Relaxed structures: P63mc ZnO(11-20) on P-4m2 AlInP2(100) [zincblende (110)]

3 cells of ZnO(11-20) on 4 of AlInP2(100), with [1-100] along [001]; the film is strained by +2.5% and +1.6% in the plane and −2.1% along its normal. The learned potential PET-MAD placed the film on the substrate, for up to three pairs of terminations. DFT then relaxed up to 6 Å on each side of the interface, with the rest of the substrate held and the rest of the film rigid, and the same atoms of each slab alone.

The interface (20 Al, 20 In, 84 O, 40 P and 84 Zn atoms), relaxed in r2SCAN+rVV10:
248
Lattice="0 5.688 0 -15.9985 0 0 0 0 53.76" pbc="T T F"
P -14.004 3.938 6.732
P -10.004 3.938 6.732
P -6.004 3.938 6.732
P -2.005 3.938 6.732
In -12.005 5.266 7.314
In -8.005 5.266 7.314
In -4.005 5.266 7.314
In -0.006 5.266 7.314
Al -13.998 2.82 8.82
Al -9.998 2.82 8.82
Al -5.999 2.82 8.82
Al -1.999 2.82 8.82
P -11.999 1.528 8.87
P -8 1.528 8.87
P -4 1.528 8.87
P 0 1.528 8.87
P -13.997 4.105 10.863
P -9.998 4.105 10.863
P -5.998 4.105 10.863
P -1.998 4.105 10.863
In -15.996 5.67 10.91
In -11.996 5.67 10.91
In -7.997 5.67 10.91
In -3.997 5.67 10.91
P -11.999 1.55 12.878
P -7.999 1.55 12.878
P -4 1.55 12.878
P 0 1.55 12.878
Al -13.999 2.844 12.878
Al -9.999 2.844 12.878
Al -5.999 2.844 12.878
Al -2 2.844 12.878
In -11.999 0 14.878
In -7.999 0 14.878
In -4 0 14.878
In 0 0 14.878
P -13.999 4.138 14.878
P -9.999 4.138 14.878
P -5.999 4.138 14.878
P -2 4.138 14.878
P -11.999 1.55 16.878
P -7.999 1.55 16.878
P -4 1.55 16.878
P 0 1.55 16.878
Al -13.999 2.844 16.878
Al -9.999 2.844 16.878
Al -5.999 2.844 16.878
Al -2 2.844 16.878
In -11.999 0 18.877
In -7.999 0 18.877
In -4 0 18.877
In 0 0 18.877
P -13.999 4.138 18.877
P -9.999 4.138 18.877
P -5.999 4.138 18.877
P -2 4.138 18.877
Al -9.992 2.755 20.783
P -12.02 1.527 20.852
P -7.973 1.541 20.857
P -3.986 1.562 20.92
P -0.029 1.554 20.906
Al -14.048 2.823 20.862
Al -5.955 2.867 20.902
Al -2.012 2.927 20.944
In -12.008 5.466 22.667
In -8.011 5.56 22.744
P -9.979 3.96 22.803
P -14.056 4.075 22.888
P -5.975 4.163 22.924
P -2.007 4.362 22.902
In -15.942 0.142 23.031
In -4.054 0.179 23.08
Al -9.989 2.182 24.33
P -11.956 1.107 24.773
Al -13.584 2.742 24.797
P -7.976 1.193 24.903
Al -6.28 2.842 24.891
Al -2.012 3.038 24.853
P -4.074 1.841 25.012
P -0.021 1.766 25.02
O -13.019 3.456 26.35
O -7.106 3.539 26.375
Zn -1.138 0.036 26.498
O -2.031 3.837 26.466
Zn -12.023 5.228 26.527
Zn -6.752 5.542 26.514
Zn -9.048 3.414 26.724
Zn -4.028 3.574 26.742
O -10.107 4.95 26.712
O -4.905 5.216 26.713
Zn -15.048 3.333 26.8
O -15.352 5.136 26.787
Zn -9.42 0.509 28.035
Zn -4.045 0.641 28.009
O -10.048 2.383 28.044
Zn -12.053 2.481 27.952
O -12.681 0.615 28.073
O -7.433 0.715 28.147
O -2.067 0.759 28.074
Zn -1.453 2.619 28.111
Zn -14.655 0.548 28.169
Zn -6.622 2.514 28.156
O -4.681 2.501 28.241
O -15.478 2.341 28.353
O -12.694 3.468 29.572
O -7.422 3.532 29.627
Zn -9.424 3.448 29.655
O -2.066 3.593 29.683
Zn -12.028 5.349 29.678
O -10.054 5.312 29.711
Zn -6.695 5.391 29.681
O -4.723 5.407 29.704
Zn -1.363 5.453 29.655
Zn -14.688 3.489 29.752
Zn -4.05 3.57 29.771
O -15.386 5.314 29.776
O -12.715 0.673 31.236
Zn -9.381 0.655 31.244
Zn -12.057 2.542 31.233
Zn -6.744 2.552 31.246
Zn -1.376 2.569 31.248
Zn -14.707 0.676 31.277
O -7.397 0.688 31.254
Zn -4.047 0.7 31.258
O -2.057 0.713 31.253
O -15.392 2.516 31.309
O -10.066 2.517 31.258
O -4.76 2.545 31.291
Zn -14.724 3.528 32.835
O -12.726 3.534 32.834
Zn -9.391 3.528 32.835
O -7.393 3.534 32.834
Zn -4.058 3.528 32.835
O -2.061 3.534 32.834
O -15.392 5.39 32.835
Zn -12.057 5.396 32.834
O -10.059 5.39 32.835
Zn -6.724 5.396 32.834
O -4.726 5.39 32.835
Zn -1.391 5.396 32.834
Zn -14.724 0.684 34.417
O -12.726 0.69 34.416
Zn -9.391 0.684 34.417
O -7.393 0.69 34.416
Zn -4.058 0.684 34.417
O -2.061 0.69 34.416
O -15.392 2.546 34.417
O -10.059 2.546 34.417
O -4.726 2.546 34.417
Zn -12.057 2.552 34.416
Zn -6.724 2.552 34.416
Zn -1.391 2.552 34.416
Zn -14.724 3.528 35.999
O -12.726 3.534 35.998
Zn -9.391 3.528 35.999
O -7.393 3.534 35.998
Zn -4.058 3.528 35.999
O -2.061 3.534 35.998
O -15.392 5.39 35.999
Zn -12.057 5.396 35.998
O -10.059 5.39 35.999
Zn -6.724 5.396 35.998
O -4.726 5.39 35.999
Zn -1.391 5.396 35.998
Zn -14.724 0.684 37.581
O -12.726 0.69 37.58
Zn -9.391 0.684 37.581
O -7.393 0.69 37.58
Zn -4.058 0.684 37.581
O -2.061 0.69 37.58
O -15.392 2.546 37.581
O -10.059 2.546 37.581
O -4.726 2.546 37.581
Zn -12.057 2.552 37.58
Zn -6.724 2.552 37.58
Zn -1.391 2.552 37.58
Zn -14.724 3.528 39.163
O -12.726 3.534 39.162
Zn -9.391 3.528 39.163
O -7.393 3.534 39.162
Zn -4.058 3.528 39.163
O -2.061 3.534 39.162
O -15.392 5.39 39.163
Zn -12.057 5.396 39.162
O -10.059 5.39 39.163
Zn -6.724 5.396 39.162
O -4.726 5.39 39.163
Zn -1.391 5.396 39.162
Zn -14.724 0.684 40.745
O -12.726 0.69 40.744
Zn -9.391 0.684 40.745
O -7.393 0.69 40.744
Zn -4.058 0.684 40.745
O -2.061 0.69 40.744
O -15.392 2.546 40.745
O -10.059 2.546 40.745
O -4.726 2.546 40.745
Zn -12.057 2.552 40.744
Zn -6.724 2.552 40.744
Zn -1.391 2.552 40.744
Zn -14.724 3.528 42.328
O -12.726 3.534 42.326
Zn -9.391 3.528 42.328
O -7.393 3.534 42.326
Zn -4.058 3.528 42.328
O -2.061 3.534 42.326
O -15.392 5.39 42.327
Zn -12.057 5.396 42.326
O -10.059 5.39 42.327
Zn -6.724 5.396 42.326
O -4.726 5.39 42.327
Zn -1.391 5.396 42.326
Zn -14.709 0.7 43.877
O -12.717 0.679 43.91
Zn -9.376 0.7 43.877
O -7.384 0.679 43.91
Zn -4.043 0.7 43.877
O -2.051 0.679 43.91
Zn -12.042 2.536 43.876
Zn -6.709 2.536 43.876
Zn -1.376 2.536 43.876
O -15.383 2.56 43.913
O -10.05 2.56 43.913
O -4.718 2.56 43.913
O -12.726 3.514 45.483
O -7.393 3.514 45.483
O -2.061 3.514 45.483
Zn -14.713 3.57 45.535
Zn -9.38 3.57 45.535
Zn -4.048 3.57 45.535
O -15.394 5.414 45.485
Zn -12.047 5.356 45.533
O -10.061 5.414 45.485
Zn -6.714 5.356 45.533
O -4.728 5.414 45.485
Zn -1.381 5.356 45.533
Zn -14.573 0.916 46.795
Zn -9.24 0.916 46.795
Zn -3.907 0.916 46.795
Zn -11.906 2.325 46.795
Zn -6.573 2.325 46.795
Zn -1.24 2.325 46.795
O -12.746 0.672 47.037
O -7.413 0.672 47.037
O -2.08 0.672 47.037
O -15.413 2.569 47.039
O -10.08 2.569 47.039
O -4.747 2.569 47.039

The strained slab of P63mc ZnO(11-20) alone (84 O and 84 Zn atoms), relaxed in r2SCAN+rVV10:
168
Lattice="0 5.688 0 -15.9985 0 0 0 0 33.6" pbc="T T F"
O -12.774 3.518 6.556
O -7.44 3.518 6.556
O -2.107 3.518 6.556
O -15.441 5.414 6.555
O -10.108 5.414 6.554
O -4.776 5.413 6.554
Zn -14.601 3.761 6.798
Zn -9.267 3.76 6.798
Zn -3.934 3.76 6.798
Zn -11.934 5.17 6.8
Zn -6.601 5.171 6.799
Zn -1.268 5.17 6.799
Zn -14.741 0.727 8.057
O -12.754 0.672 8.111
Zn -9.407 0.727 8.057
O -7.421 0.672 8.111
Zn -4.075 0.727 8.057
O -2.088 0.671 8.111
Zn -12.073 2.514 8.058
Zn -6.74 2.514 8.058
Zn -1.408 2.514 8.058
O -15.421 2.571 8.109
O -10.088 2.571 8.109
O -4.755 2.571 8.109
Zn -14.735 3.543 9.718
O -12.743 3.525 9.68
Zn -9.402 3.543 9.718
O -7.41 3.525 9.68
Zn -4.069 3.543 9.718
O -2.077 3.525 9.68
O -15.409 5.403 9.679
Zn -12.068 5.383 9.718
O -10.076 5.403 9.679
Zn -6.735 5.383 9.718
O -4.743 5.403 9.679
Zn -1.402 5.383 9.718
Zn -14.743 0.685 11.26
O -12.751 0.695 11.27
Zn -9.41 0.685 11.26
O -7.418 0.695 11.271
Zn -4.077 0.685 11.26
O -2.085 0.695 11.271
O -15.417 2.543 11.27
O -10.085 2.543 11.27
O -4.752 2.544 11.27
Zn -12.076 2.551 11.259
Zn -6.743 2.551 11.259
Zn -1.41 2.551 11.259
Zn -14.743 3.528 12.842
O -12.746 3.534 12.841
Zn -9.41 3.528 12.842
O -7.413 3.534 12.841
Zn -4.077 3.528 12.842
O -2.08 3.534 12.841
O -15.411 5.39 12.842
Zn -12.076 5.396 12.841
O -10.079 5.39 12.842
Zn -6.743 5.396 12.841
O -4.746 5.39 12.842
Zn -1.41 5.396 12.841
Zn -14.743 0.684 14.424
O -12.746 0.691 14.423
Zn -9.41 0.684 14.424
O -7.413 0.691 14.423
Zn -4.077 0.684 14.424
O -2.08 0.691 14.423
O -15.411 2.546 14.424
O -10.079 2.546 14.424
O -4.746 2.546 14.424
Zn -12.076 2.553 14.423
Zn -6.743 2.553 14.423
Zn -1.41 2.553 14.423
Zn -14.743 3.528 16.006
O -12.746 3.534 16.005
Zn -9.41 3.528 16.006
O -7.413 3.534 16.005
Zn -4.077 3.528 16.006
O -2.08 3.534 16.005
O -15.411 5.39 16.006
Zn -12.076 5.396 16.005
O -10.079 5.39 16.006
Zn -6.743 5.396 16.005
O -4.746 5.39 16.006
Zn -1.41 5.396 16.005
Zn -14.743 0.684 17.588
O -12.746 0.691 17.587
Zn -9.41 0.684 17.588
O -7.413 0.691 17.587
Zn -4.077 0.684 17.588
O -2.08 0.691 17.587
O -15.411 2.546 17.588
O -10.079 2.546 17.588
O -4.746 2.546 17.588
Zn -12.076 2.553 17.587
Zn -6.743 2.553 17.587
Zn -1.41 2.553 17.587
Zn -14.743 3.528 19.17
O -12.746 3.534 19.169
Zn -9.41 3.528 19.17
O -7.413 3.534 19.169
Zn -4.077 3.528 19.17
O -2.08 3.534 19.169
O -15.411 5.39 19.17
Zn -12.076 5.396 19.169
O -10.079 5.39 19.17
Zn -6.743 5.396 19.169
O -4.746 5.39 19.17
Zn -1.41 5.396 19.169
Zn -14.743 0.684 20.752
O -12.746 0.691 20.751
Zn -9.41 0.684 20.752
O -7.413 0.691 20.751
Zn -4.077 0.684 20.752
O -2.08 0.691 20.751
O -15.411 2.546 20.752
O -10.079 2.546 20.752
O -4.746 2.546 20.752
Zn -12.076 2.553 20.751
Zn -6.743 2.553 20.751
Zn -1.41 2.553 20.751
Zn -14.743 3.528 22.334
O -12.746 3.534 22.333
Zn -9.41 3.528 22.334
O -7.413 3.534 22.333
Zn -4.077 3.528 22.334
O -2.08 3.534 22.333
O -15.411 5.39 22.334
Zn -12.076 5.396 22.333
O -10.079 5.39 22.334
Zn -6.743 5.396 22.333
O -4.746 5.39 22.334
Zn -1.41 5.396 22.333
Zn -14.728 0.7 23.884
O -12.736 0.679 23.917
Zn -9.395 0.7 23.884
O -7.403 0.679 23.917
Zn -4.062 0.7 23.884
O -2.071 0.679 23.917
Zn -12.061 2.537 23.883
Zn -6.728 2.537 23.883
Zn -1.396 2.537 23.883
O -15.403 2.56 23.919
O -10.07 2.56 23.919
O -4.737 2.56 23.919
O -12.746 3.514 25.49
O -7.413 3.514 25.49
O -2.08 3.514 25.49
Zn -14.733 3.571 25.542
Zn -9.4 3.571 25.542
Zn -4.067 3.571 25.542
O -15.413 5.414 25.492
Zn -12.066 5.357 25.541
O -10.08 5.414 25.492
Zn -6.733 5.357 25.541
O -4.748 5.414 25.492
Zn -1.4 5.357 25.541
Zn -14.592 0.916 26.802
Zn -9.259 0.916 26.802
Zn -3.926 0.916 26.802
Zn -11.925 2.325 26.802
Zn -6.593 2.325 26.802
Zn -1.26 2.325 26.802
O -12.765 0.672 27.044
O -7.433 0.672 27.044
O -2.1 0.672 27.044
O -15.432 2.569 27.046
O -10.1 2.569 27.046
O -4.767 2.569 27.046

The interface (20 Al, 20 In, 84 O, 40 P and 84 Zn atoms), relaxed in r2SCAN+rVV10:
248
Lattice="0 5.688 0 -15.9985 0 0 0 0 53.76" pbc="T T F"
P -12.002 1.447 6.615
P -8.002 1.447 6.615
P -4.002 1.447 6.615
P -0.003 1.447 6.615
Al -14.001 2.474 7.29
Al -10.001 2.474 7.29
Al -6.002 2.474 7.29
Al -2.002 2.474 7.29
In -15.997 0.021 8.74
In -11.997 0.021 8.74
In -7.998 0.021 8.74
In -3.998 0.021 8.74
P -13.998 4.163 8.908
P -9.999 4.163 8.908
P -5.999 4.163 8.908
P -1.999 4.163 8.908
P -11.998 1.526 10.827
P -7.998 1.526 10.827
P -3.999 1.526 10.827
P 0.001 1.526 10.827
Al -13.997 2.829 10.885
Al -9.998 2.829 10.885
Al -5.998 2.829 10.885
Al -1.998 2.829 10.885
In -11.999 0 12.856
In -7.999 0 12.856
In -4 0 12.856
In 0 0 12.856
P -13.999 4.138 12.856
P -9.999 4.138 12.856
P -5.999 4.138 12.856
P -2 4.138 12.856
P -11.999 1.55 14.856
P -7.999 1.55 14.856
P -4 1.55 14.856
P 0 1.55 14.856
Al -13.999 2.844 14.856
Al -9.999 2.844 14.856
Al -5.999 2.844 14.856
Al -2 2.844 14.856
In -11.999 0 16.856
In -7.999 0 16.856
In -4 0 16.856
In 0 0 16.856
P -13.999 4.138 16.856
P -9.999 4.138 16.856
P -5.999 4.138 16.856
P -2 4.138 16.856
P -11.999 1.55 18.856
P -7.999 1.55 18.856
P -4 1.55 18.856
P 0 1.55 18.856
Al -13.999 2.844 18.856
Al -9.999 2.844 18.856
Al -5.999 2.844 18.856
Al -2 2.844 18.856
P -10.007 4.109 20.826
P -5.979 4.099 20.832
P -1.948 4.134 20.828
In -7.991 5.627 20.817
In -3.972 5.64 20.826
In -15.972 0.04 20.898
In -11.991 0 20.865
P -13.991 4.153 20.892
Al -5.993 2.658 22.729
P -3.93 1.476 22.834
Al -9.941 2.732 22.765
Al -1.971 2.853 22.822
P -7.982 1.363 22.856
P -15.914 1.637 22.919
P -12.021 1.56 22.887
Al -13.947 2.943 22.941
P -9.947 3.991 24.697
P -1.95 4.23 24.709
In -4.238 5.47 24.687
P -5.976 3.726 24.763
In -11.716 5.662 24.812
In -0.039 0.081 24.883
In -7.834 5.412 24.891
P -13.907 4.26 25.086
O -13.9 3.267 26.415
O -4.734 0.752 26.523
Zn -1.168 3.048 26.53
O -11.463 1.089 26.67
O -0.771 1.076 26.658
Zn -5.028 2.768 26.672
Zn -10.494 2.914 26.655
Zn -8.076 0.963 26.967
Zn -13.316 1.486 26.962
Zn -2.77 0.906 27.055
O -3.11 2.808 27.156
O -8.799 2.586 27.408
O -14.032 0.263 28.23
O -11.36 3.902 28.21
O -0.592 3.919 28.244
Zn -10.609 0.067 28.259
Zn -0.044 0.119 28.264
O -5.851 3.73 28.273
Zn -13.284 4.127 28.287
Zn -5.201 5.59 28.271
Zn -7.833 3.826 28.437
O -8.679 5.589 28.538
Zn -2.591 3.839 28.677
O -3.209 5.63 28.654
O -5.938 0.942 29.807
O -11.287 1.068 29.844
Zn -15.902 2.948 29.822
Zn -10.527 2.941 29.804
O -13.914 3.003 29.777
Zn -13.245 1.131 29.925
O -0.553 1.082 29.903
Zn -5.268 2.812 29.927
Zn -7.95 1.04 29.956
Zn -2.534 1.038 30.094
O -3.295 2.813 30.148
O -8.582 2.876 30.079
O -13.899 0.084 31.449
O -11.256 3.884 31.44
Zn -5.266 0.047 31.468
Zn -15.885 0.081 31.488
Zn -10.588 0.077 31.453
O -8.613 0.06 31.545
Zn -13.224 3.889 31.471
Zn -7.899 3.922 31.543
O -5.912 3.869 31.477
O -0.541 3.9 31.454
O -3.278 0.018 31.588
Zn -2.532 3.907 31.578
Zn -13.241 1.046 33.073
Zn -7.908 1.046 33.073
Zn -2.575 1.046 33.073
O -11.243 1.052 33.072
O -5.91 1.052 33.072
O -0.578 1.052 33.072
Zn -15.906 2.914 33.072
O -13.909 2.908 33.073
Zn -10.574 2.914 33.072
O -8.576 2.908 33.073
Zn -5.241 2.914 33.072
O -3.243 2.908 33.073
Zn -15.906 0.07 34.654
O -13.909 0.064 34.655
Zn -10.574 0.07 34.654
O -8.576 0.064 34.655
Zn -5.241 0.07 34.654
O -3.243 0.064 34.655
Zn -13.241 3.89 34.655
O -11.243 3.896 34.654
Zn -7.908 3.89 34.655
O -5.91 3.896 34.654
Zn -2.575 3.89 34.655
O -0.578 3.896 34.654
Zn -13.241 1.046 36.237
Zn -7.908 1.046 36.237
Zn -2.575 1.046 36.237
O -11.243 1.052 36.236
O -5.91 1.052 36.236
O -0.578 1.052 36.236
Zn -15.906 2.914 36.236
O -13.909 2.908 36.237
Zn -10.574 2.914 36.236
O -8.576 2.908 36.237
Zn -5.241 2.914 36.236
O -3.243 2.908 36.237
Zn -15.906 0.07 37.818
O -13.909 0.064 37.819
Zn -10.574 0.07 37.818
O -8.576 0.064 37.819
Zn -5.241 0.07 37.818
O -3.243 0.064 37.819
Zn -13.241 3.89 37.819
O -11.243 3.896 37.818
Zn -7.908 3.89 37.819
O -5.91 3.896 37.818
Zn -2.575 3.89 37.819
O -0.578 3.896 37.818
Zn -13.241 1.046 39.401
Zn -7.908 1.046 39.401
Zn -2.575 1.046 39.401
O -11.243 1.052 39.4
O -5.91 1.052 39.4
O -0.578 1.052 39.4
Zn -15.906 2.914 39.4
O -13.909 2.908 39.401
Zn -10.574 2.914 39.4
O -8.576 2.908 39.401
Zn -5.241 2.914 39.4
O -3.243 2.908 39.401
Zn -15.906 0.07 40.982
O -13.909 0.064 40.983
Zn -10.574 0.07 40.982
O -8.576 0.064 40.983
Zn -5.241 0.07 40.982
O -3.243 0.064 40.983
Zn -13.241 3.89 40.983
O -11.243 3.896 40.982
Zn -7.908 3.89 40.983
O -5.91 3.896 40.982
Zn -2.575 3.89 40.983
O -0.578 3.896 40.982
Zn -13.241 1.046 42.565
Zn -7.908 1.046 42.565
Zn -2.575 1.046 42.565
O -11.243 1.052 42.564
O -5.91 1.052 42.564
O -0.578 1.052 42.564
Zn -15.906 2.914 42.564
O -13.909 2.908 42.565
Zn -10.574 2.914 42.564
O -8.576 2.908 42.565
Zn -5.241 2.914 42.564
O -3.243 2.908 42.565
Zn -15.892 0.054 44.114
Zn -10.559 0.054 44.114
Zn -5.226 0.054 44.114
Zn -13.226 3.906 44.115
O -11.234 3.884 44.148
Zn -7.893 3.906 44.115
O -5.901 3.884 44.148
Zn -2.56 3.906 44.115
O -0.568 3.884 44.148
O -13.9 0.078 44.15
O -8.567 0.078 44.15
O -3.235 0.078 44.15
O -11.243 1.031 45.721
O -5.91 1.031 45.721
O -0.578 1.031 45.721
O -13.911 2.932 45.723
O -8.578 2.932 45.723
O -3.245 2.932 45.723
Zn -13.23 1.088 45.773
Zn -7.897 1.088 45.773
Zn -2.564 1.088 45.773
Zn -15.896 2.874 45.771
Zn -10.564 2.874 45.771
Zn -5.231 2.874 45.771
Zn -13.09 4.121 47.033
Zn -7.757 4.121 47.033
Zn -2.424 4.121 47.033
Zn -15.756 5.531 47.033
Zn -10.423 5.531 47.033
Zn -5.09 5.531 47.033
O -13.93 0.086 47.277
O -8.597 0.086 47.277
O -3.264 0.086 47.277
O -11.263 3.877 47.275
O -5.93 3.877 47.275
O -0.597 3.877 47.275
